Relaxed structures from a DFT study of an N dangling bond (backed by two Si and one Ga) near the interface of Si3N4 on the polar faces of Al0.25Ga0.75N

They can include metastable forms and reference structures, such as a clean host or a free molecule. Learned potentials proposed many of the starting structures, and made any amorphous part.

A periodic cell (Al40Ga110H41N292Si100, net moment 1 μB), relaxed in HSE06:
583
Lattice="11.0371 11.4701 0 -11.9201 11.4701 0 -0.3003 -0.2072 23.7841" pbc="T T T"
H -4.183 10.316 0.019
H 7.305 10.31 0.02
N 0.04 6.634 0.531
N -1.722 12.673 0.472
N 9.757 12.673 0.473
N -0.403 18.103 0.534
N -2.305 4.411 0.675
N -2.747 15.881 0.677
N 0.751 3.525 0.834
N 2.124 8.902 0.845
N -0.915 9.683 0.827
N -7.173 11.077 0.769
N 4.305 11.078 0.767
N -4.928 13.452 0.801
N 6.551 13.451 0.8
N -8.088 14.187 0.831
N 3.39 14.187 0.829
N 0.309 14.995 0.834
N -5.83 16.498 0.764
N 5.648 16.498 0.762
N 1.682 20.372 0.847
N -1.356 21.153 0.829
N -3.173 7.374 0.918
N -6.234 8.043 0.915
N 5.245 8.043 0.916
N -3.614 18.844 0.921
N 3.101 5.808 0.963
N -4.007 10.422 1.006
N 7.473 10.421 1.007
N -10.283 11.887 0.958
N 1.195 11.888 0.957
N 2.658 17.278 0.962
Ga -3.176 13.97 1.243
Ga 8.303 13.97 1.242
Ga -1.338 7.859 1.333
Al -2.227 10.971 1.318
Al 9.253 10.971 1.32
Ga -1.779 19.329 1.336
Al 0.406 1.681 1.355
Ga -0.527 4.874 1.392
Ga -3.645 5.575 1.44
Ga 1.788 7.052 1.373
Al 0.839 10.191 1.423
Ga -5.382 11.745 1.422
Ga 6.097 11.744 1.42
Ga -8.557 12.365 1.435
Ga 2.922 12.365 1.433
Al -0.036 13.15 1.354
Ga -6.233 14.663 1.397
Ga 5.246 14.662 1.395
Ga -0.969 16.344 1.393
Ga -4.086 17.045 1.443
Ga 1.346 18.522 1.375
Al 0.398 21.661 1.425
Ga 2.579 4.096 1.457
Al 4.764 6.27 1.455
Ga -4.49 8.632 1.545
Ga 6.989 8.632 1.547
Ga -7.578 9.331 1.496
Ga 3.902 9.331 1.494
Ga 2.137 15.566 1.456
Al 4.322 17.739 1.453
N -2.251 10.938 3.235
N 9.229 10.937 3.237
N 0.358 1.757 3.272
N -2.685 2.515 3.251
N -0.514 4.847 3.305
N -1.376 7.841 3.293
N 0.862 10.076 3.33
N -0.084 13.227 3.271
N -3.127 13.986 3.252
N -0.956 16.317 3.307
N -1.817 19.311 3.295
N 0.42 21.546 3.332
N 2.575 4.054 3.404
N -3.652 5.547 3.364
N -6.652 6.329 3.374
N 4.828 6.329 3.375
N 1.733 7.113 3.37
N -7.581 9.321 3.421
N 3.899 9.321 3.42
N -5.393 11.675 3.37
N 6.087 11.674 3.369
N -8.426 12.425 3.382
N 3.053 12.425 3.38
N -6.258 14.792 3.356
N 5.221 14.792 3.354
N 2.134 15.524 3.403
N -4.093 17.018 3.367
N 1.291 18.583 3.371
N -4.529 8.613 3.452
N 6.95 8.613 3.455
Ga -2.275 4.287 3.949
Al 3.042 5.829 3.918
Ga -0.931 9.647 3.93
Ga -10.233 11.917 3.916
Ga 1.246 11.917 3.914
Ga -1.822 12.713 3.941
Ga 9.657 12.712 3.942
Ga -4.921 13.483 3.927
Ga 6.557 13.483 3.925
Al 2.6 17.299 3.919
Ga -1.373 21.116 3.934
Ga 0.803 3.521 3.964
Ga -0.033 6.607 3.991
Ga -3.147 7.341 3.977
Al -6.262 8.078 4.014
Al 5.217 8.078 4.015
Al 2.14 8.854 3.997
Ga -4.025 10.435 3.969
Ga 7.455 10.435 3.971
Ga -7.133 11.143 4.035
Ga 4.346 11.143 4.034
Ga -8.016 14.225 3.988
Ga 3.463 14.225 3.986
Ga 0.362 14.991 3.963
Ga -2.717 15.756 3.95
Al -5.83 16.525 3.975
Al 5.648 16.525 3.973
Ga -0.474 18.077 3.993
Ga -3.588 18.811 3.981
Al 1.698 20.323 3.999
N 3.001 5.841 5.847
N 2.559 17.311 5.847
N -1.38 1.224 5.894
N 0.776 3.542 5.919
N -2.225 4.298 5.899
N -0.03 6.556 5.941
N -3.142 7.358 5.913
N -6.285 8.127 5.893
N 5.195 8.127 5.894
N -9.314 8.849 5.9
N 2.166 8.85 5.898
N -0.942 9.649 5.881
N -4.055 10.453 5.921
N 7.425 10.452 5.923
N -10.225 11.928 5.891
N 1.254 11.929 5.889
N -1.822 12.695 5.893
N -4.931 13.426 5.9
N 6.549 13.426 5.898
N -8.024 14.218 5.93
N 3.455 14.218 5.928
N 0.335 15.012 5.918
N -2.667 15.767 5.9
N -5.81 16.51 5.861
N 5.668 16.511 5.858
N -0.472 18.025 5.943
N -3.582 18.827 5.917
N -1.383 21.116 5.886
N -7.109 11.127 5.986
N 4.371 11.127 5.984
Ga -2.715 2.496 6.511
Ga 2.57 4.049 6.52
Al -0.494 4.799 6.522
Ga -3.603 5.555 6.496
Ga -6.703 6.317 6.513
Ga 4.775 6.317 6.515
Al 1.724 7.091 6.489
Ga -1.364 7.871 6.532
Ga -4.501 8.642 6.504
Ga 6.978 8.641 6.506
Al -7.583 9.361 6.524
Al 3.897 9.362 6.522
Ga -10.646 10.143 6.549
Ga 0.833 10.144 6.545
Ga -2.266 10.915 6.543
Ga 9.213 10.913 6.545
Al -5.371 11.681 6.531
Al 6.108 11.681 6.531
Ga -3.157 13.966 6.513
Ga -6.25 14.726 6.532
Ga 5.229 14.726 6.53
Ga 2.129 15.519 6.52
Al -0.936 16.268 6.523
Ga -4.044 17.024 6.501
Al 1.281 18.56 6.492
Ga -1.804 19.338 6.54
Ga 0.387 1.735 6.556
Ga -8.466 12.432 6.563
Ga 3.013 12.432 6.561
Ga -0.055 13.205 6.555
N -0.485 4.787 8.418
N -3.649 5.55 8.432
N 1.728 7.092 8.38
N -4.532 8.623 8.448
N -7.556 9.324 8.414
N 3.925 9.325 8.413
N -5.382 11.682 8.435
N 6.098 11.682 8.435
N -0.926 16.253 8.418
N -4.089 17.017 8.438
N 1.284 18.559 8.383
N 0.418 1.696 8.527
N -2.719 2.498 8.453
N 2.613 4.004 8.481
N -6.649 6.311 8.472
N 4.829 6.311 8.475
N -1.371 7.907 8.474
N 6.949 8.621 8.451
N -10.632 10.185 8.523
N 0.847 10.187 8.518
N -2.266 10.911 8.494
N 9.214 10.908 8.497
N -8.497 12.467 8.525
N 2.983 12.467 8.523
N -0.024 13.167 8.526
N -3.161 13.969 8.456
N -6.288 14.75 8.49
N 5.193 14.751 8.488
N 2.172 15.474 8.48
N -1.809 19.371 8.483
Ga -2.278 4.307 9.027
Al -5.37 5.029 9.049
Ga -0.037 6.599 9.024
Ga -3.164 7.356 9.015
Al -6.254 8.085 9.028
Al 5.225 8.085 9.028
Ga -2.714 15.775 9.036
Ga -0.477 18.058 9.038
Ga -3.603 18.823 9.02
Ga -1.389 1.231 9.108
Ga 0.845 3.512 9.129
Ga 3.023 5.811 9.09
Ga -9.324 8.85 9.111
Ga 2.156 8.854 9.107
Ga -4.051 10.405 9.085
Ga 7.429 10.404 9.085
Ga -7.167 11.129 9.064
Ga 4.313 11.13 9.062
Ga -1.831 12.702 9.108
Ga -4.938 13.465 9.091
Ga 6.542 13.466 9.09
Al -8.022 14.224 9.102
Al 3.459 14.224 9.099
Ga 0.403 14.982 9.129
Al -5.812 16.498 9.051
Ga 2.583 17.281 9.088
Ga -0.918 9.69 9.188
Al -10.202 11.918 9.167
Al 1.277 11.92 9.164
Ga -1.359 21.155 9.195
N -5.347 4.996 10.943
N -0.016 6.638 10.948
N -3.135 7.377 10.923
N -6.266 8.081 10.916
N 5.214 8.08 10.917
N -5.791 16.464 10.944
N -3.573 18.841 10.929
N -2.28 4.309 10.951
N 2.966 5.839 11.037
N -4.048 10.407 11.048
N 7.432 10.404 11.049
N -7.214 11.04 11.005
N 4.268 11.043 11.002
N -8.018 14.23 11.002
N 3.466 14.23 10.997
N -2.714 15.774 10.96
N 2.529 17.309 11.032
N -0.454 18.084 10.965
N -1.409 1.288 11.052
N 0.821 3.492 11.126
N -9.302 8.796 11.081
N 2.179 8.804 11.075
N -10.235 11.914 11.089
N 1.247 11.917 11.087
N -1.851 12.761 11.053
N -4.883 13.445 11.061
N 6.599 13.447 11.061
N 0.388 14.956 11.123
N -0.921 9.751 11.208
N -1.364 21.209 11.219
Ga -0.508 4.862 11.525
Al 0.355 1.704 11.645
Al -2.69 2.575 11.576
Ga -3.615 5.616 11.58
Ga -6.692 6.267 11.557
Ga 4.785 6.266 11.557
Ga -1.38 7.896 11.601
Ga -4.495 8.591 11.564
Ga 6.987 8.588 11.565
Al -7.553 9.258 11.601
Al 3.928 9.261 11.598
Ga -5.456 11.633 11.593
Ga 6.025 11.633 11.589
Al -0.085 13.173 11.645
Al -3.136 14.042 11.579
Ga -6.252 14.693 11.628
Ga 5.23 14.695 11.626
Ga -0.935 16.303 11.572
Ga -4.055 17.077 11.577
Ga -1.813 19.347 11.606
Al 1.67 7.07 11.675
Ga -8.446 12.43 11.704
Ga 3.036 12.433 11.7
Al 1.232 18.529 11.683
Ga 2.605 4.054 11.781
Ga -2.347 11.023 11.753
Ga 9.132 11.021 11.753
Ga 2.168 15.525 11.773
Ga -10.536 10.109 11.868
Ga 0.943 10.115 11.862
H 0.238 1.505 13.224
H -0.206 13.003 13.224
H -8.218 12.585 13.286
H 3.267 12.59 13.282
N -2.533 2.945 13.381
N -5.824 11.495 13.427
N 5.655 11.495 13.422
N -3 14.41 13.386
N -0.68 5.199 13.452
N -3.399 5.766 13.494
N -6.462 6.101 13.454
N 5.007 6.102 13.455
N 1.386 7.165 13.546
N -1.492 7.812 13.494
N -4.502 8.275 13.451
N 6.978 8.269 13.453
N -1.192 16.686 13.475
N -3.868 17.223 13.496
N -1.922 19.225 13.498
N -7.425 8.684 13.555
N 4.052 8.69 13.552
N 2.513 15.763 13.641
N 0.955 18.61 13.558
N 2.948 4.279 13.658
N -6.35 14.605 13.734
N 5.127 14.608 13.733
N -9.911 9.823 13.817
N 1.566 9.845 13.814
N -2.902 11.474 13.81
N 8.579 11.474 13.807
H -0.016 4.535 13.877
Si -2.324 4.565 13.927
H -7.219 9.617 13.945
H 4.262 9.623 13.941
H -5.379 14.859 13.944
H 6.097 14.864 13.95
Si -2.797 16.02 13.95
Si -3.087 7.409 14.006
Si -5.992 7.611 14.042
Si 5.482 7.613 14.04
Si -3.534 18.861 14.011
Si -0.219 6.841 14.113
Si -0.637 18.266 14.144
H -0.105 14.319 14.153
Si -7.371 16.12 14.216
Si 4.105 16.123 14.214
H 0.452 2.649 14.306
Si 2.374 8.358 14.313
Si 1.939 19.811 14.317
H -2.162 10.982 14.361
H 9.317 10.985 14.362
Si 5.169 12.827 14.447
Si -4.524 11.191 14.49
Si 6.955 11.199 14.486
Si -6.308 12.822 14.459
Si -3.082 13.193 14.569
Si 8.401 13.198 14.566
N 0.033 15.013 14.895
N 0.556 3.389 15.009
Si 2.174 3.908 15.125
Si -10.58 10.602 15.112
Si 0.889 10.63 15.103
N 6.821 12.863 15.147
Si 1.688 15.423 15.083
N -4.657 12.854 15.158
N -10.391 12.274 15.38
N 1.065 12.308 15.368
N -0.813 10.671 15.527
N -1.246 22.123 15.531
N -2.273 4.317 15.594
N -2.787 15.782 15.618
N -3.019 7.857 15.713
N -1.807 13.341 15.749
N -8.552 14.217 15.708
N 2.876 14.247 15.698
N -3.463 19.327 15.713
N -1.376 1.84 15.765
N -5.794 7.657 15.753
N 5.678 7.662 15.752
N -4.894 10.181 15.79
N 6.578 10.188 15.784
N -7.26 11.948 15.771
N 4.206 11.969 15.759
N -0.391 6.792 15.864
N -7.222 16.31 15.948
N 4.253 16.314 15.945
N -0.832 18.263 15.883
Si -0.86 3.461 16.024
N -8.672 8.052 16.008
N 2.796 8.06 16.005
Si -1.327 14.979 15.989
Si -0.095 0.81 16.134
Si -0.548 12.299 16.132
Si -8.896 12.656 16.144
Si 2.565 12.68 16.129
H -2.437 5.107 16.201
H -2.96 16.576 16.217
N 1.496 16.743 16.248
N 1.943 5.259 16.251
Si -4.448 8.591 16.29
Si 7.025 8.598 16.287
Si -1.675 7.587 16.746
Si -7.108 7.937 16.747
Si 4.362 7.942 16.744
N 1.28 10.05 16.74
N -10.199 10.022 16.751
Si -6.212 10.872 16.778
Si 5.258 10.884 16.769
Si -7.39 14.821 16.843
Si 4.062 14.824 16.83
Si -2.123 19.056 16.752
H -5.51 13.533 16.927
H 5.951 13.544 16.921
Si 0.487 5.755 17.003
Si 0.045 17.228 17.012
Si 3.435 5.402 17.054
Si -0.373 10.215 17.144
Si 2.988 16.876 17.05
Si -0.811 21.673 17.152
Si -8.972 9.165 17.448
Si 2.499 9.18 17.437
N -7.24 9.582 17.379
N 4.232 9.593 17.368
N -0.856 15.69 17.449
N -0.413 4.219 17.466
N -6.236 13.836 17.581
N 5.22 13.84 17.571
H -4.671 6.059 17.695
H -5.115 17.532 17.698
N -1.179 8.924 17.782
N -9.332 12.835 17.788
N 2.144 12.84 17.78
N -1.629 20.391 17.79
N -0.147 0.319 17.858
N -2.079 6.438 17.941
N 4.046 6.713 17.948
N -0.598 11.797 17.854
N -2.525 17.907 17.947
N -4.401 8.774 18.006
N 7.073 8.781 18.002
N -5.081 11.598 18.033
N 6.39 11.606 18.026
N 3.605 18.181 17.951
N 3.492 4.015 18.061
N 3.038 15.491 18.059
H -9.892 12.1 18.191
H 1.608 12.092 18.191
N 0.599 6.753 18.436
N 0.157 18.223 18.445
H -3.177 13.62 18.509
H 8.295 13.622 18.538
Si -3.55 6.002 18.648
Si -4.116 10.367 18.73
Si 7.357 10.375 18.726
Si -3.996 17.472 18.654
Si -9.249 14.209 18.797
Si 2.225 14.211 18.793
Si -1.419 3.899 18.903
Si -1.863 15.367 18.894
N -1.829 2.218 18.976
Si -6.02 12.758 19.01
Si 5.446 12.764 19.002
N -2.277 13.688 18.974
N -3.126 4.438 19.197
Si -0.913 6.521 19.226
N -9.372 8.851 19.186
N 2.101 8.857 19.175
N -3.57 15.908 19.198
Si -1.357 17.99 19.23
Si -1.117 0.692 19.273
N 8.969 10.683 19.35
Si -1.563 12.164 19.273
N -2.506 10.679 19.35
Si -1.373 9.306 19.482
Si -1.82 20.776 19.488
Si -4.981 8.131 19.568
Si 6.496 8.136 19.565
Si 4.268 6.288 19.668
Si 3.826 17.756 19.669
N 1.299 3.039 19.825
Si 1.599 7.275 19.78
N -6.943 11.413 19.811
N 4.531 11.414 19.806
N 0.855 14.508 19.824
Si 1.157 18.742 19.79
N -0.549 4.987 19.93
N -0.993 16.451 19.925
N -8.109 13.772 19.98
N 3.371 13.771 19.972
N -6.501 16.385 20.027
N 4.977 16.385 20.026
N 2.559 5.871 20.123
N -3.984 6.868 20.1
N -6.588 7.933 20.119
N 4.889 7.936 20.115
N 2.117 17.339 20.128
N -4.429 18.342 20.101
N -1.586 7.783 20.166
N -4.843 9.76 20.169
N 6.634 9.765 20.166
N -5.527 13.962 20.224
N 5.95 13.965 20.216
N -2.029 19.253 20.172
Si -4.378 4.064 20.291
Si -4.818 15.531 20.293
N -0.03 9.898 20.434
Si -9.764 10.07 20.422
Si 1.714 10.072 20.418
N -9.784 11.796 20.358
N 1.692 11.798 20.354
N -0.472 21.367 20.435
Si 1.123 4.667 20.466
Si 0.679 16.135 20.466
Si 4.778 9.75 20.647
Si -7.029 14.846 20.612
Si 4.448 14.846 20.607
Si -6.698 9.747 20.65
Si -8.152 12.209 20.654
Si 3.324 12.21 20.651
Si 1.126 1.607 20.905
Si 0.682 13.077 20.903
N -0.492 0.941 20.996
H -0.389 10.709 20.951
N -0.936 12.413 20.995
H -0.829 22.18 20.951
Si -2.789 7.38 21.317
H 0.145 8.227 21.345
Si -3.235 18.852 21.32
H -0.299 19.697 21.349
N 0.692 7.369 21.395
N 0.248 18.839 21.401
N -8.341 9.895 21.517
N 3.135 9.896 21.513
Si -4.22 10.095 21.767
Si 7.256 10.099 21.765
N -4.134 4.327 22.03
N -3.549 11.75 22.02
N 7.93 11.752 22.02
N -4.576 15.798 22.033
N 0.771 4.833 22.18
N -1.937 6.034 22.21
N -3.283 8.746 22.175
N 8.192 8.75 22.175
N 5.526 10.156 22.25
N 0.325 16.303 22.18
N -2.38 17.505 22.212
N -5.95 10.153 22.253
H -4.354 12.298 22.337
H 7.125 12.301 22.339
N -7.855 12.415 22.331
N 3.62 12.415 22.328
N -7.415 15.118 22.268
N 4.063 15.117 22.264
Si -1.669 1.258 22.376
N 1.665 2.301 22.394
N -1.372 3.038 22.382
H -6.02 6.141 22.393
H 5.46 6.142 22.395
Si -2.112 12.728 22.376
N 1.222 13.772 22.392
N -1.816 14.507 22.383
Si -0.17 6.243 22.49
Si -0.614 17.713 22.494
Si -2.524 4.409 22.686
Si -2.966 15.879 22.688
Si -7.429 10.832 22.803
Si 4.047 10.832 22.801
Si -6.16 16.223 22.793
Si 5.318 16.222 22.79
Si 0.366 3.353 22.894
Si -8.501 13.886 22.894
Si 2.976 13.886 22.892
Si -0.077 14.823 22.894
H 1.892 8.683 23.61
H -1.263 9.459 23.589
H 1.449 20.154 23.611
H -1.703 20.929 23.591
H -3.526 7.331 23.693
H -6.504 7.887 23.68
H 4.977 7.887 23.681
H -3.969 18.799 23.696
